Relaxed structures: I-4m2 KGa3(112) on I-42d CuAlTe2(001)

1 cell of KGa3(112) on 2 of CuAlTe2(001), with [11-1] along [110]; the film is strained by −0.3% and −2.6% in the plane and +1.4% along its normal. The learned potential PET-MAD placed the film on the substrate, for up to three pairs of terminations. DFT then relaxed up to 6 Å on each side of the interface, with the rest of the substrate held and the rest of the film rigid, and the same atoms of each slab alone.

The interface (14 Al, 14 Cu, 54 Ga, 18 K and 28 Te atoms), relaxed in r2SCAN+rVV10:
128
Lattice="6.0173 6.0173 0 -6.0173 6.0173 0 0 0 57.6" pbc="T T F"
Te -1.604 4.869 6.684
Te 4.414 4.869 6.684
Cu -2.387 3.642 8.682
Cu 3.63 3.642 8.682
Al -0.543 5.573 8.777
Al 5.474 5.573 8.777
Te -1.598 1.603 10.046
Te -4.499 4.511 10.003
Te 1.518 4.511 10.003
Te -1.598 7.62 10.046
Cu -3.025 6.016 11.502
Cu 2.993 6.016 11.502
Al 0.026 3.001 11.55
Al 0.026 9.018 11.55
Te -1.504 4.566 13.032
Te 4.513 4.566 13.032
Te -4.513 7.468 13.032
Te 1.504 7.468 13.032
Cu 0 0 14.527
Al -3.009 3.009 14.527
Al 3.009 3.009 14.527
Cu 0 6.017 14.527
Te -1.451 1.504 16.022
Te 1.451 4.513 16.022
Te -1.451 7.522 16.022
Te 1.451 10.53 16.022
Cu 0 3.009 17.517
Al -3.009 6.017 17.517
Al 3.009 6.017 17.517
Cu 0 9.026 17.517
Te 1.504 1.558 19.012
Te -1.504 4.459 19.012
Te 1.504 7.575 19.012
Te -1.504 10.477 19.012
Al 0 0 20.507
Cu -3.009 3.009 20.507
Cu 3.009 3.009 20.507
Al 0 6.017 20.507
Te -4.459 4.513 22.002
Te 1.558 4.513 22.002
Te -1.558 7.522 22.002
Te 4.459 7.522 22.002
Al -0.068 3.092 23.506
Cu 2.872 6.131 23.47
Al -0.009 9.036 23.492
Cu -2.941 5.933 23.551
Te 1.669 1.682 24.825
Te 4.342 4.519 24.808
Te 1.411 7.485 25.118
Te -1.596 4.41 25.213
Cu -5.704 5.767 25.509
Cu 0.065 5.826 26.608
Al -2.689 8.839 26.689
Al 2.818 8.87 27.015
Te -4.673 4.963 27.598
Te 2.121 4.815 27.929
Ga -0.511 8.136 27.872
K 0.006 2.211 27.993
Ga -2.844 6.766 28.387
Ga -0.465 5.707 29.036
Ga 2.968 8.254 29.644
K -0.849 11.045 29.957
Ga -2.563 4.589 30.086
Ga 0.625 7.759 30.237
Ga -3.168 6.925 30.944
K 2.198 4.391 31.169
Ga -0.797 5.747 31.603
Ga -1.646 1.689 31.711
Ga -1.186 8.272 31.814
Ga 0.896 1.328 32.509
K 1.62 9.998 32.852
Ga -0.46 3.643 32.971
Ga 4.714 6.002 33.446
Ga -1.714 9.623 33.825
K 1.327 6.553 33.947
Ga 1.937 2.998 34.167
Ga -1.85 2.248 34.727
K -2.143 6.131 34.794
Ga 0.414 0.951 35.168
Ga 0.167 3.572 35.671
Ga -0.376 9.183 35.821
Ga 2.278 8.795 36.314
K 3.089 5.42 36.697
Ga -4.982 5.11 36.757
Ga 0.168 7.372 37.282
Ga -0.299 4.989 37.629
K -3.331 8.006 37.645
Ga -2.649 4.429 37.974
Ga -0.419 9.697 38.535
K -0.712 1.545 38.602
Ga 1.845 8.4 38.975
Ga -4.419 5.003 39.478
Ga 1.055 4.597 39.628
Ga 3.709 4.209 40.121
K -1.498 6.851 40.504
Ga 2.466 6.541 40.565
Ga 1.599 2.786 41.09
Ga -4.885 6.42 41.436
K -1.9 3.42 41.453
Ga 4.799 5.86 41.782
Ga 1.012 5.111 42.342
K 0.719 8.993 42.41
Ga 3.276 3.813 42.783
Ga 3.029 6.434 43.286
Ga -3.531 6.028 43.436
Ga -0.877 5.64 43.929
K -0.067 2.265 44.312
Ga -2.12 7.973 44.373
Ga -2.987 4.217 44.898
Ga 2.563 7.851 45.244
K -0.469 10.868 45.261
Ga 0.151 7.349 45.584
Ga -3.61 6.531 46.094
K 2.088 4.494 46.227
Ga -1.269 5.3 46.579
Ga -1.68 7.895 47.135
Ga 3.916 7.424 47.294
Ga 0.512 1.154 47.594
K 1.388 9.78 47.986
Ga -0.673 3.413 48.146
Ga 4.608 5.63 48.897
Ga -2.009 9.277 49.158
Ga 1.565 2.983 49.418
K 0.865 6.402 49.479
Ga 3.598 8.231 49.792
Ga -0.031 1.194 50.234
K -2.908 6.068 50.559
Ga -0.574 3.659 50.945

The strained slab of I-4m2 KGa3(112) alone (54 Ga and 18 K atoms), relaxed in r2SCAN+rVV10:
72
Lattice="6.0173 6.0173 0 -6.0173 6.0173 0 0 0 35.84" pbc="T T F"
K -0.215 2.765 6.268
Ga -3.666 6.451 6.523
Ga -1.028 5.894 7.316
Ga -2.202 8.209 7.654
Ga 2.832 7.925 8.038
K -0.41 11.155 7.964
Ga -2.933 4.406 8.131
Ga 0.427 7.529 8.514
K 2.113 4.593 9.32
Ga -3.453 6.71 9.391
Ga -1.209 5.564 9.934
Ga 3.993 7.9 10.246
Ga -1.386 8.191 10.161
Ga 0.649 1.329 10.908
K 1.441 10.02 11.229
Ga -0.551 3.683 11.422
Ga 4.569 6.018 11.802
K 1.144 6.607 12.192
Ga -1.865 9.618 12.17
Ga 1.8 2.986 12.543
Ga -1.988 2.237 13.103
K -2.28 6.119 13.171
Ga 0.276 0.939 13.544
Ga 0.03 3.56 14.047
Ga -0.513 9.171 14.197
Ga 2.141 8.783 14.69
K 2.951 5.408 15.073
Ga 0.897 11.116 15.134
Ga 0.03 7.361 15.659
Ga -0.436 4.977 16.005
K -3.469 7.994 16.021
Ga -2.786 4.417 16.351
Ga -0.556 9.685 16.911
K -0.849 1.533 16.978
Ga 1.708 8.388 17.352
Ga -4.556 4.991 17.855
Ga 0.918 4.585 18.005
Ga 3.572 4.197 18.498
Ga 2.329 6.53 18.941
K -1.635 6.839 18.881
Ga 1.462 2.774 19.466
K -2.038 3.408 19.829
Ga -5.023 6.408 19.813
Ga 4.662 5.848 20.158
Ga 0.875 5.099 20.719
K 0.582 8.981 20.786
Ga 3.139 3.801 21.159
Ga 2.892 6.422 21.662
Ga -3.668 6.016 21.812
Ga -1.014 5.628 22.305
K -0.204 2.253 22.688
Ga -2.258 7.961 22.749
Ga -3.125 4.205 23.274
Ga 2.426 7.839 23.62
K -0.607 10.856 23.637
Ga 0.013 7.337 23.96
Ga -3.748 6.519 24.47
K 1.95 4.482 24.603
Ga -1.406 5.288 24.955
Ga -1.817 7.883 25.511
Ga 3.779 7.412 25.671
Ga 0.375 1.142 25.97
K 1.251 9.768 26.362
Ga -0.81 3.401 26.522
Ga 4.471 5.619 27.274
Ga -2.147 9.265 27.534
Ga 1.427 2.971 27.794
K 0.728 6.39 27.855
Ga 3.46 8.219 28.168
Ga -0.168 1.182 28.61
K -3.046 6.056 28.935
Ga -0.711 3.647 29.321
